Relaxed structures from a DFT study of Al substituting for Ru at the Σ7 (321)[-111] symmetric tilt grain boundary in CsCl-type RuAl

They can include metastable forms and reference structures, such as a clean host or a free molecule. Learned potentials proposed many of the starting structures, and made any amorphous part.

A periodic cell (Al91Ru89), relaxed in r2SCAN with the first 24 atoms held:
180
Lattice="8.6113 -6.4441 0 6.889 6.4441 0 0 0 24.3946" pbc="T T T"
Ru 3.424 -1.049 1.202
Ru 8.591 -1.049 1.202
Ru 13.757 -1.049 1.202
Al 6.037 -1.088 1.291
Al 11.203 -1.088 1.291
Al 7.759 5.356 1.291
Al 5.936 -0.895 22.916
Al 11.103 -0.895 22.916
Al 7.659 5.549 22.916
Ru 3.324 -0.909 22.984
Ru 8.491 -0.909 22.984
Ru 13.658 -0.909 22.984
Al 4.276 -3.051 24.081
Al 9.443 -3.051 24.081
Al 5.999 3.393 24.081
Ru 6.864 -3.088 24.207
Ru 12.03 -3.088 24.207
Ru 8.586 3.356 24.207
Al 7.646 -5.486 24.324
Al 4.201 0.958 24.324
Al 9.368 0.958 24.324
Ru 1.652 1.001 24.379
Ru 6.818 1.001 24.379
Ru 11.985 1.001 24.379
Ru 8.758 -5.127 2.073
Ru 5.313 1.316 2.072
Ru 10.481 1.317 2.077
Al 2.763 1.308 2.19
Al 7.929 1.311 2.183
Al 13.097 1.316 2.184
Ru 5.096 -2.875 2.709
Ru 10.264 -2.877 2.704
Ru 6.819 3.567 2.709
Al 7.686 -2.84 2.765
Al 4.238 3.597 2.757
Al 9.408 3.601 2.764
Ru 1.74 -0.54 3.631
Al 4.334 -0.538 3.642
Ru 6.899 -0.538 3.624
Al 9.495 -0.544 3.634
Ru 12.071 -0.536 3.62
Al 14.665 -0.539 3.626
Al 9.555 -4.66 4.48
Ru 6.962 -4.646 4.463
Ru 3.517 1.787 4.469
Al 6.103 1.773 4.485
Ru 8.684 1.789 4.457
Al 11.274 1.785 4.489
Ru 3.449 -2.369 5.185
Al 6.017 -2.375 5.171
Ru 8.617 -2.376 5.187
Al 11.18 -2.383 5.158
Ru 5.167 4.067 5.167
Al 7.739 4.059 5.167
Ru 5.198 -0.063 6.034
Al 7.785 -0.068 6.007
Ru 10.373 -0.066 6.008
Al 12.967 -0.044 6.003
Ru 6.931 6.384 5.992
Al 2.632 -0.062 6.051
Ru 6.942 2.232 6.843
Al 7.837 -4.205 6.883
Ru 10.396 -4.212 6.85
Al 4.373 2.226 6.882
Al 9.544 2.244 6.855
Ru 12.12 2.245 6.857
Ru 12.105 -1.882 7.539
Al 6.055 4.547 7.511
Al 4.324 -1.893 7.563
Ru 6.93 -1.917 7.573
Al 9.508 -1.918 7.556
Ru 8.633 4.531 7.582
Al 0.877 0.366 8.361
Al 6.064 0.391 8.416
Ru 8.663 0.383 8.394
Al 11.234 0.367 8.396
Ru 13.837 0.395 8.421
Ru 3.444 0.407 8.568
Al 11.391 -3.626 9.128
Al 6.208 -3.717 9.243
Al 7.899 2.7 9.206
Ru 10.494 2.702 9.262
Ru 5.301 2.774 9.279
Ru 8.818 -3.775 9.376
Al 2.494 -1.596 9.901
Al 7.689 -1.484 9.898
Al 12.818 -1.421 9.905
Ru 6.819 4.935 9.949
Ru 5.153 -1.509 9.959
Ru 10.287 -1.507 9.983
Al 9.581 0.938 10.701
Al 4.592 1.003 10.748
Al 7.75 -5.489 10.755
Ru 7.057 0.98 10.804
Ru 12.123 1.017 10.818
Al 1.942 1.152 10.899
Ru 3.396 -0.779 11.995
Ru 3.429 3.115 12.03
Ru 6.876 -3.31 12.105
Al 4.3 -3.206 12.114
Al 6.054 -0.906 12.111
Ru 8.613 -0.903 12.124
Al 11.242 -0.911 12.128
Ru 13.8 -0.93 12.139
Al 6.041 3.114 12.075
Ru 8.615 3.094 12.073
Al 7.768 5.475 12.113
Al 9.452 -3.25 12.373
Ru 1.675 1.022 13.408
Ru 6.889 1.046 13.421
Ru 12.065 1.06 13.414
Al 7.728 -5.39 13.514
Al 4.267 1.023 13.517
Al 9.462 1.04 13.495
Ru 5.046 -1.374 14.25
Al 2.471 -1.347 14.274
Al 7.595 -1.34 14.345
Ru 10.219 -1.346 14.285
Ru 6.764 5.083 14.278
Al 12.763 -1.328 14.363
Ru 5.206 2.847 14.905
Ru 10.378 2.837 14.912
Al 6.072 -3.603 14.978
Ru 8.626 -3.582 14.953
Al 11.226 -3.616 14.957
Al 7.807 2.836 14.957
Al 0.813 0.53 15.817
Ru 3.398 0.525 15.823
Al 5.968 0.507 15.82
Ru 8.57 0.527 15.819
Al 11.15 0.519 15.837
Ru 13.74 0.527 15.832
Ru 8.551 4.661 16.621
Al 4.231 -1.779 16.656
Ru 6.815 -1.785 16.657
Al 9.392 -1.778 16.678
Ru 11.984 -1.796 16.656
Al 5.953 4.659 16.675
Al 7.739 -4.062 17.378
Ru 10.313 -4.071 17.382
Al 4.299 2.377 17.358
Ru 6.864 2.369 17.369
Al 9.46 2.383 17.359
Ru 12.029 2.373 17.379
Ru 8.567 -6.372 18.206
Al 2.536 0.068 18.206
Ru 5.119 0.073 18.208
Al 7.706 0.073 18.208
Ru 10.286 0.074 18.213
Al 12.871 0.07 18.214
Ru 3.379 -2.231 19.039
Al 5.949 -2.235 19.047
Ru 5.102 4.21 19.046
Al 7.676 4.209 19.027
Ru 8.545 -2.23 19.052
Al 11.116 -2.233 19.051
Ru 6.863 -4.513 19.775
Al 9.453 -4.526 19.763
Ru 3.421 1.931 19.769
Al 6.011 1.92 19.76
Ru 8.585 1.934 19.768
Al 11.174 1.921 19.764
Ru 1.67 -0.386 20.589
Al 4.262 -0.367 20.595
Ru 6.836 -0.383 20.592
Al 9.43 -0.364 20.597
Ru 12.004 -0.383 20.595
Al 14.596 -0.366 20.593
Al 9.344 3.738 21.446
Ru 5.052 -2.694 21.469
Al 7.62 -2.707 21.453
Ru 10.219 -2.696 21.472
Al 4.177 3.737 21.45
Ru 6.775 3.751 21.465
Al 2.622 1.484 22.094
Al 7.787 1.49 22.095
Al 12.954 1.488 22.098
Ru 8.632 -4.947 22.176
Ru 5.187 1.5 22.175
Ru 10.351 1.499 22.176

A periodic cell (Al91Ru89), relaxed in r2SCAN with the first 24 atoms held:
180
Lattice="8.6113 -6.4441 0 6.889 6.4441 0 0 0 24.3946" pbc="T T T"
Ru 3.424 -1.049 1.202
Ru 8.591 -1.049 1.202
Ru 13.757 -1.049 1.202
Al 6.037 -1.088 1.291
Al 11.203 -1.088 1.291
Al 7.759 5.356 1.291
Al 5.936 -0.895 22.916
Al 11.103 -0.895 22.916
Al 7.659 5.549 22.916
Ru 3.324 -0.909 22.984
Ru 8.491 -0.909 22.984
Ru 13.658 -0.909 22.984
Al 4.276 -3.051 24.081
Al 9.443 -3.051 24.081
Al 5.999 3.393 24.081
Ru 6.864 -3.088 24.207
Ru 12.03 -3.088 24.207
Ru 8.586 3.356 24.207
Al 7.646 -5.486 24.324
Al 4.201 0.958 24.324
Al 9.368 0.958 24.324
Ru 1.652 1.001 24.379
Ru 6.818 1.001 24.379
Ru 11.985 1.001 24.379
Ru 8.749 -5.119 2.074
Ru 5.306 1.327 2.074
Ru 10.469 1.327 2.074
Al 2.754 1.32 2.182
Al 7.921 1.325 2.182
Al 13.087 1.321 2.179
Ru 5.081 -2.866 2.711
Ru 10.248 -2.867 2.71
Ru 6.804 3.579 2.716
Al 7.67 -2.837 2.764
Al 4.226 3.608 2.765
Al 9.394 3.609 2.77
Ru 1.722 -0.528 3.623
Al 4.316 -0.527 3.634
Ru 6.887 -0.525 3.622
Al 9.484 -0.524 3.633
Ru 12.055 -0.526 3.619
Al 14.651 -0.526 3.637
Al 9.525 -4.654 4.486
Ru 6.934 -4.641 4.458
Ru 3.492 1.803 4.463
Al 6.083 1.792 4.489
Ru 8.656 1.806 4.466
Al 11.247 1.792 4.485
Ru 3.429 -2.357 5.187
Al 5.995 -2.364 5.162
Ru 8.595 -2.356 5.175
Al 11.163 -2.362 5.161
Ru 5.151 4.085 5.181
Al 7.721 4.081 5.178
Al 2.585 -0.053 6.013
Al 12.921 -0.052 6.01
Ru 5.17 -0.05 6.015
Al 7.755 -0.049 6.013
Ru 10.338 -0.048 6.011
Ru 6.896 6.394 6.018
Al 7.787 -4.177 6.846
Ru 10.366 -4.181 6.847
Ru 12.082 2.263 6.848
Al 4.349 2.263 6.866
Ru 6.918 2.26 6.857
Al 9.513 2.27 6.869
Al 4.282 -1.884 7.578
Ru 6.866 -1.89 7.569
Al 9.445 -1.881 7.555
Ru 12.038 -1.903 7.574
Al 6.006 4.556 7.56
Ru 8.603 4.554 7.597
Al 0.852 0.418 8.41
Ru 3.437 0.422 8.399
Al 6.01 0.401 8.4
Ru 8.613 0.426 8.405
Al 11.192 0.411 8.386
Ru 13.778 0.424 8.395
Al 6.111 -3.679 9.24
Ru 8.658 -3.682 9.244
Al 11.264 -3.695 9.264
Ru 5.24 2.747 9.297
Ru 10.413 2.742 9.303
Al 7.846 2.755 9.258
Al 7.651 -1.433 9.9
Al 12.819 -1.428 9.895
Ru 5.094 -1.453 9.99
Al 2.511 -1.439 9.961
Ru 10.272 -1.433 9.953
Ru 6.815 4.986 9.964
Al 7.771 -5.47 10.704
Al 4.306 0.953 10.7
Al 9.496 0.96 10.729
Ru 1.719 0.961 10.805
Ru 6.93 0.984 10.788
Ru 12.101 1.009 10.796
Al 9.446 -3.28 11.746
Ru 6.88 -3.312 12.049
Al 6.03 3.114 11.999
Al 11.188 3.216 12.022
Al 6.069 -0.909 12.129
Ru 8.629 -0.928 12.148
Al 11.247 -0.905 12.109
Ru 13.805 -0.92 12.135
Ru 3.419 3.122 12.113
Ru 8.611 3.096 12.083
Al 7.77 5.478 12.125
Ru 3.414 -0.803 12.24
Al 1.929 1.196 13.316
Ru 7.031 1.035 13.405
Ru 12.094 1.066 13.396
Al 7.722 -5.411 13.464
Al 9.55 1.022 13.518
Al 4.568 1.072 13.46
Al 2.438 -1.496 14.343
Ru 5.106 -1.42 14.28
Ru 10.246 -1.398 14.263
Al 12.77 -1.329 14.346
Ru 6.768 5.022 14.293
Al 7.639 -1.384 14.36
Ru 8.779 -3.674 14.831
Ru 5.269 2.867 14.928
Al 6.165 -3.638 14.976
Al 7.86 2.78 15.015
Ru 10.456 2.805 14.952
Al 11.347 -3.537 15.098
Ru 3.407 0.51 15.656
Al 6.028 0.499 15.809
Ru 8.63 0.488 15.836
Al 11.201 0.484 15.834
Ru 13.804 0.498 15.806
Al 0.84 0.477 15.861
Ru 8.583 4.639 16.646
Al 4.273 -1.784 16.671
Ru 6.878 -1.812 16.659
Al 9.46 -1.812 16.678
Ru 12.057 -1.774 16.688
Al 6.005 4.651 16.724
Al 7.79 -4.094 17.348
Al 4.327 2.342 17.346
Ru 10.345 -4.101 17.378
Ru 6.893 2.343 17.386
Al 9.497 2.36 17.378
Ru 12.072 2.359 17.375
Ru 8.607 -6.383 18.233
Al 2.587 0.061 18.171
Ru 5.15 0.06 18.192
Al 7.74 0.055 18.218
Ru 10.327 0.057 18.219
Al 12.923 0.078 18.219
Ru 3.403 -2.24 19.043
Al 5.973 -2.244 19.046
Ru 8.57 -2.249 19.039
Al 7.696 4.187 19.045
Al 11.137 -2.255 19.053
Ru 5.121 4.194 19.062
Ru 6.892 -4.517 19.772
Al 9.483 -4.53 19.771
Ru 3.448 1.915 19.764
Al 6.033 1.903 19.767
Ru 8.614 1.918 19.778
Al 11.202 1.915 19.764
Ru 1.692 -0.396 20.583
Al 4.282 -0.376 20.589
Ru 6.852 -0.393 20.593
Al 9.443 -0.383 20.597
Ru 12.022 -0.392 20.595
Al 14.613 -0.376 20.604
Al 7.638 -2.709 21.448
Al 9.359 3.732 21.45
Ru 5.067 -2.702 21.474
Ru 10.236 -2.704 21.478
Al 4.189 3.727 21.457
Ru 6.79 3.741 21.474
Al 2.633 1.476 22.089
Al 7.798 1.48 22.096
Al 12.967 1.483 22.094
Ru 8.643 -4.95 22.178
Ru 5.197 1.493 22.178
Ru 10.365 1.493 22.175

A periodic cell (Al91Ru89), relaxed in r2SCAN with the first 24 atoms held:
180
Lattice="8.6113 -6.4441 0 6.889 6.4441 0 0 0 24.3946" pbc="T T T"
Ru 3.424 -1.049 1.202
Ru 8.591 -1.049 1.202
Ru 13.757 -1.049 1.202
Al 6.037 -1.088 1.291
Al 11.203 -1.088 1.291
Al 7.759 5.356 1.291
Al 5.936 -0.895 22.916
Al 11.103 -0.895 22.916
Al 7.659 5.549 22.916
Ru 3.324 -0.909 22.984
Ru 8.491 -0.909 22.984
Ru 13.658 -0.909 22.984
Al 4.276 -3.051 24.081
Al 9.443 -3.051 24.081
Al 5.999 3.393 24.081
Ru 6.864 -3.088 24.207
Ru 12.03 -3.088 24.207
Ru 8.586 3.356 24.207
Al 7.646 -5.486 24.324
Al 4.201 0.958 24.324
Al 9.368 0.958 24.324
Ru 1.652 1.001 24.379
Ru 6.818 1.001 24.379
Ru 11.985 1.001 24.379
Ru 8.759 -5.143 2.075
Ru 5.316 1.298 2.076
Ru 10.484 1.302 2.077
Al 2.764 1.296 2.184
Al 7.933 1.293 2.188
Al 13.098 1.299 2.185
Ru 5.108 -2.891 2.709
Ru 10.274 -2.893 2.703
Ru 6.83 3.549 2.699
Al 7.694 -2.859 2.757
Al 4.25 3.583 2.753
Al 9.417 3.583 2.757
Ru 1.748 -0.563 3.62
Al 4.343 -0.566 3.635
Ru 6.914 -0.564 3.625
Al 9.508 -0.564 3.631
Ru 12.081 -0.561 3.619
Al 14.675 -0.564 3.628
Ru 6.973 -4.679 4.458
Al 9.563 -4.693 4.48
Al 6.118 1.749 4.483
Ru 3.529 1.761 4.455
Ru 8.696 1.762 4.462
Al 11.287 1.752 4.486
Ru 3.469 -2.406 5.179
Al 6.04 -2.409 5.178
Ru 8.634 -2.403 5.176
Al 11.199 -2.412 5.152
Ru 5.19 4.04 5.17
Al 7.755 4.033 5.156
Al 2.634 -0.105 6.003
Ru 5.221 -0.104 6.016
Al 7.8 -0.11 6.013
Ru 10.384 -0.101 6.011
Al 12.967 -0.1 6.002
Ru 6.939 6.343 6.004
Ru 10.412 -4.243 6.84
Al 4.399 2.204 6.845
Ru 6.972 2.199 6.845
Al 7.841 -4.23 6.851
Al 9.566 2.201 6.859
Ru 12.137 2.202 6.853
Al 4.345 -1.955 7.566
Ru 6.939 -1.957 7.606
Al 9.509 -1.951 7.559
Ru 12.097 -1.959 7.551
Al 6.064 4.497 7.552
Ru 8.652 4.481 7.563
Al 0.92 0.338 8.38
Ru 3.518 0.346 8.383
Al 6.097 0.337 8.406
Ru 8.677 0.344 8.401
Al 11.253 0.336 8.396
Ru 13.844 0.358 8.383
Al 11.356 -3.772 9.222
Al 7.901 2.678 9.25
Al 6.176 -3.767 9.261
Ru 8.745 -3.776 9.27
Ru 5.31 2.664 9.25
Ru 10.462 2.666 9.277
Al 2.564 -1.511 9.884
Al 12.905 -1.521 9.864
Ru 5.183 -1.527 9.98
Al 7.776 -1.517 9.985
Ru 10.351 -1.548 9.96
Ru 6.894 4.924 9.957
Al 7.862 -5.575 10.708
Al 9.602 0.832 10.717
Al 4.44 0.859 10.697
Ru 1.865 0.893 10.757
Ru 7.059 0.876 10.791
Ru 12.199 0.873 10.782
Al 6.1 3.048 11.837
Al 9.519 -3.389 11.866
Ru 3.526 3.031 11.911
Al 11.242 3.032 11.852
Ru 6.912 -3.388 12.04
Ru 8.656 3.132 11.974
Al 6.136 -0.97 12.128
Al 11.292 -1.023 12.108
Al 7.816 5.504 12.113
Ru 3.501 -1.013 12.167
Ru 13.804 -1.022 12.151
Ru 8.753 -1.008 12.339
Ru 12.031 0.996 13.414
Ru 1.76 1.061 13.363
Ru 6.87 1.067 13.41
Al 9.413 1.192 13.42
Al 7.749 -5.379 13.487
Al 4.29 1.076 13.479
Ru 4.975 -1.306 14.27
Ru 6.79 5.152 14.283
Al 2.397 -1.288 14.38
Al 7.445 -1.297 14.378
Al 12.86 -1.268 14.385
Al 10.124 -1.244 14.447
Ru 8.699 -3.441 14.796
Ru 5.204 2.897 14.882
Ru 10.383 2.893 14.901
Al 11.271 -3.663 14.975
Al 6.064 -3.59 14.951
Al 7.789 2.863 14.977
Ru 3.424 0.544 15.83
Ru 8.622 0.513 15.757
Al 0.834 0.593 15.81
Al 5.983 0.569 15.837
Ru 13.767 0.592 15.821
Al 11.208 0.686 15.909
Ru 11.895 -1.73 16.555
Al 4.207 -1.755 16.696
Ru 6.794 -1.759 16.658
Al 5.924 4.694 16.666
Ru 8.525 4.683 16.662
Al 9.306 -1.779 16.827
Al 4.282 2.434 17.344
Al 7.749 -4.023 17.362
Ru 10.301 -4.037 17.368
Ru 6.847 2.41 17.384
Al 9.455 2.404 17.353
Ru 12.046 2.436 17.419
Ru 8.552 -6.344 18.197
Al 2.525 0.1 18.212
Ru 5.11 0.113 18.212
Al 7.696 0.103 18.203
Ru 10.274 0.105 18.209
Al 12.857 0.095 18.202
Al 11.105 -2.204 19.036
Ru 5.083 4.237 19.032
Al 7.654 4.238 19.047
Ru 3.361 -2.21 19.058
Al 5.934 -2.19 19.07
Ru 8.518 -2.218 19.11
Ru 6.855 -4.491 19.775
Al 9.447 -4.518 19.76
Al 5.993 1.946 19.765
Al 11.161 1.935 19.772
Ru 3.406 1.955 19.767
Ru 8.57 1.957 19.769
Ru 1.666 -0.367 20.598
Ru 6.834 -0.359 20.6
Ru 12.002 -0.371 20.594
Al 4.257 -0.342 20.596
Al 9.431 -0.335 20.6
Al 14.589 -0.349 20.586
Al 4.168 3.75 21.441
Ru 5.037 -2.682 21.474
Al 7.598 -2.706 21.485
Ru 10.207 -2.684 21.469
Al 9.33 3.747 21.453
Ru 6.761 3.766 21.464
Al 2.622 1.501 22.096
Al 7.784 1.504 22.1
Al 12.95 1.491 22.097
Ru 8.631 -4.94 22.179
Ru 5.183 1.51 22.179
Ru 10.348 1.513 22.182

A periodic cell (Al91Ru89), relaxed in r2SCAN with the first 24 atoms held:
180
Lattice="8.6113 -6.4441 0 6.889 6.4441 0 0 0 24.3946" pbc="T T T"
Ru 3.424 -1.049 1.202
Ru 8.591 -1.049 1.202
Ru 13.757 -1.049 1.202
Al 6.037 -1.088 1.291
Al 11.203 -1.088 1.291
Al 7.759 5.356 1.291
Al 5.936 -0.895 22.916
Al 11.103 -0.895 22.916
Al 7.659 5.549 22.916
Ru 3.324 -0.909 22.984
Ru 8.491 -0.909 22.984
Ru 13.658 -0.909 22.984
Al 4.276 -3.051 24.081
Al 9.443 -3.051 24.081
Al 5.999 3.393 24.081
Ru 6.864 -3.088 24.207
Ru 12.03 -3.088 24.207
Ru 8.586 3.356 24.207
Al 7.646 -5.486 24.324
Al 4.201 0.958 24.324
Al 9.368 0.958 24.324
Ru 1.652 1.001 24.379
Ru 6.818 1.001 24.379
Ru 11.985 1.001 24.379
Ru 8.755 -5.132 2.074
Ru 5.312 1.314 2.076
Ru 10.474 1.314 2.074
Al 2.761 1.308 2.183
Al 7.927 1.309 2.182
Al 13.092 1.308 2.18
Ru 5.091 -2.879 2.705
Ru 10.26 -2.882 2.701
Ru 6.815 3.563 2.707
Al 7.68 -2.849 2.753
Al 4.238 3.595 2.759
Al 9.403 3.596 2.762
Ru 1.737 -0.545 3.619
Al 4.33 -0.547 3.633
Ru 6.902 -0.544 3.619
Al 9.498 -0.543 3.63
Ru 12.071 -0.544 3.618
Al 14.665 -0.547 3.634
Ru 6.956 -4.661 4.452
Al 9.544 -4.679 4.483
Ru 3.513 1.779 4.46
Al 6.103 1.77 4.489
Ru 8.677 1.782 4.459
Al 11.267 1.774 4.48
Al 11.174 -2.391 5.14
Ru 3.445 -2.382 5.18
Al 6.012 -2.388 5.155
Ru 8.612 -2.382 5.167
Ru 5.171 4.06 5.178
Al 7.736 4.054 5.164
Al 2.612 -0.082 6.015
Ru 5.197 -0.079 6.011
Al 7.778 -0.078 6.007
Ru 10.366 -0.071 6.007
Al 12.951 -0.072 5.999
Ru 6.925 6.358 6.015
Al 7.819 -4.209 6.84
Ru 10.393 -4.214 6.84
Ru 12.109 2.237 6.841
Al 4.381 2.225 6.863
Ru 6.946 2.232 6.856
Al 9.541 2.239 6.861
Al 9.474 -1.904 7.539
Ru 12.059 -1.935 7.527
Al 4.302 -1.92 7.563
Ru 6.893 -1.933 7.565
Al 6.03 4.527 7.578
Ru 8.611 4.511 7.588
Al 0.893 0.373 8.4
Ru 3.482 0.38 8.401
Al 6.053 0.373 8.396
Ru 8.649 0.394 8.388
Al 11.23 0.381 8.396
Ru 13.818 0.393 8.378
Ru 8.736 -3.71 9.232
Al 11.323 -3.737 9.234
Al 6.146 -3.743 9.25
Ru 5.265 2.715 9.305
Al 7.861 2.724 9.275
Ru 10.44 2.704 9.286
Al 12.829 -1.482 9.807
Al 2.521 -1.477 9.905
Al 7.703 -1.481 9.88
Ru 5.135 -1.504 9.97
Ru 10.315 -1.497 9.952
Ru 6.796 4.995 10.062
Al 7.877 -5.457 10.66
Al 4.392 0.896 10.718
Al 9.564 0.898 10.711
Ru 1.834 0.943 10.792
Ru 7.007 0.892 10.772
Ru 12.217 0.853 10.794
Al 9.53 -3.35 11.921
Al 6.096 2.979 11.901
Al 11.242 3.018 11.923
Ru 6.935 -3.385 12.032
Ru 8.644 3.088 12.038
Al 6.097 -0.967 12.13
Al 13.78 -1.018 12.13
Al 11.146 -0.943 12.13
Ru 3.534 3.166 12.064
Al 7.891 5.504 12.136
Ru 3.518 -0.996 12.173
Ru 8.6 -0.985 12.158
Ru 6.923 1.028 13.413
Ru 12.134 0.983 13.402
Ru 1.753 1.06 13.411
Al 9.495 1.045 13.493
Al 4.314 1.062 13.49
Al 7.799 -5.351 13.554
Ru 6.715 5.114 14.202
Ru 5.036 -1.334 14.291
Ru 10.226 -1.337 14.31
Al 2.415 -1.318 14.375
Al 7.6 -1.313 14.386
Al 12.75 -1.315 14.437
Ru 8.693 -3.551 14.942
Al 7.823 2.84 14.949
Ru 5.233 2.879 14.892
Ru 10.406 2.869 14.9
Al 6.097 -3.608 14.966
Al 11.276 -3.603 14.977
Al 0.827 0.528 15.825
Ru 3.425 0.535 15.82
Al 6.001 0.544 15.831
Ru 8.599 0.545 15.827
Ru 13.758 0.55 15.843
Al 11.175 0.55 15.829
Al 4.228 -1.774 16.686
Ru 6.82 -1.78 16.663
Al 9.4 -1.763 16.703
Ru 11.99 -1.783 16.692
Al 5.956 4.68 16.673
Ru 8.539 4.658 16.651
Al 7.76 -4.05 17.375
Ru 10.326 -4.066 17.382
Al 4.318 2.383 17.359
Ru 6.882 2.387 17.374
Al 9.483 2.391 17.357
Ru 12.047 2.388 17.389
Ru 8.582 -6.367 18.21
Al 2.551 0.078 18.208
Ru 5.134 0.081 18.212
Al 7.718 0.083 18.212
Ru 10.303 0.086 18.215
Al 12.888 0.085 18.223
Ru 3.381 -2.226 19.05
Al 5.953 -2.227 19.057
Ru 8.548 -2.224 19.059
Al 11.116 -2.231 19.065
Ru 5.107 4.217 19.05
Al 7.675 4.215 19.053
Ru 6.874 -4.506 19.778
Al 9.462 -4.52 19.765
Ru 3.429 1.936 19.772
Al 6.017 1.926 19.762
Ru 8.594 1.939 19.772
Al 11.182 1.928 19.769
Ru 1.678 -0.378 20.597
Al 4.269 -0.361 20.596
Ru 6.843 -0.377 20.596
Al 9.436 -0.358 20.598
Ru 12.011 -0.378 20.598
Al 14.603 -0.362 20.597
Ru 5.053 -2.691 21.472
Al 7.622 -2.705 21.457
Ru 10.22 -2.692 21.475
Al 4.179 3.739 21.453
Al 9.346 3.74 21.451
Ru 6.776 3.751 21.472
Al 2.626 1.491 22.097
Al 7.793 1.492 22.097
Al 12.959 1.49 22.099
Ru 8.635 -4.943 22.178
Ru 5.191 1.502 22.177
Ru 10.356 1.501 22.178
